Relaxed crystal structures

YRu3B2 (P6/mmm), no spin, relaxed in r2SCAN:
{"group": "P6/mmm", "cell": {"a": 5.48, "c": 3.015}, "sites": [["Y", "1a", 0, 0, 0], ["Ru", "3g", 0.5, 0, 0.5], ["B", "2c", "1/3", "2/3", 0]]}

CeIr3B (Pm-3m), relaxed in PBE:
{"group": "Pm-3m", "cell": {"a": 4.266}, "sites": [["Ce", "1a", 0, 0, 0], ["Ir", "3c", 0, 0.5, 0.5], ["B", "1b", 0.5, 0.5, 0.5]]}

Ce2RuIr3 (R-3m), no spin, relaxed in r2SCAN:
{"group": "R-3m", "cell": {"a": 5.356, "c": 13.088}, "sites": [["Ce", "6c", 0, 0, 0.375], ["Ru", "3a", 0, 0, 0], ["Ir", "9d", 0.5, 0, 0.5]]}

HfRu3B (Pm-3m), relaxed in PBE:
{"group": "Pm-3m", "cell": {"a": 4.114}, "sites": [["Hf", "1a", 0, 0, 0], ["Ru", "3c", 0, 0.5, 0.5], ["B", "1b", 0.5, 0.5, 0.5]]}

NbRu3B (Pm-3m), no spin, relaxed in r2SCAN:
{"group": "Pm-3m", "cell": {"a": 4.048}, "sites": [["Nb", "1a", 0, 0, 0], ["Ru", "3c", 0, 0.5, 0.5], ["B", "1b", 0.5, 0.5, 0.5]]}

CeRuRh2B (P4/mmm), relaxed in r2SCAN:
{"group": "P4/mmm", "cell": {"a": 4.185, "c": 4.222}, "sites": [["Ce", "1a", 0, 0, 0], ["Ru", "1c", 0.5, 0.5, 0], ["Rh", "2e", 0, 0.5, 0.5], ["B", "1d", 0.5, 0.5, 0.5]]}

RuIr2B2 (R3m), relaxed in PBE:
{"group": "R3m", "cell": {"a": 2.834, "c": 24.448}, "sites": [["Ru", "3a", 0, 0, 0], ["Ir", "3a", 0, 0, 0.1176], ["Ir", "3a", 0, 0, 0.8824], ["B", "3a", 0, 0, 0.3936], ["B", "3a", 0, 0, 0.2727]]}

RuIr2B2 (R3m), no spin, relaxed in r2SCAN:
{"group": "R3m", "cell": {"a": 2.824, "c": 24.269}, "sites": [["Ru", "3a", 0, 0, 0], ["Ir", "3a", 0, 0, 0.1175], ["Ir", "3a", 0, 0, 0.8824], ["B", "3a", 0, 0, 0.3937], ["B", "3a", 0, 0, 0.2725]]}

RuRh2B2 (R3m), relaxed in PBE:
{"group": "R3m", "cell": {"a": 2.827, "c": 24.174}, "sites": [["Ru", "3a", 0, 0, 0], ["Rh", "3a", 0, 0, 0.1179], ["Rh", "3a", 0, 0, 0.8821], ["B", "3a", 0, 0, 0.3944], ["B", "3a", 0, 0, 0.2718]]}

RuIr2B2 (R3m), relaxed in r2SCAN:
{"group": "R3m", "cell": {"a": 2.824, "c": 24.269}, "sites": [["Ru", "3a", 0, 0, 0], ["Ir", "3a", 0, 0, 0.1175], ["Ir", "3a", 0, 0, 0.8824], ["B", "3a", 0, 0, 0.3937], ["B", "3a", 0, 0, 0.2725]]}
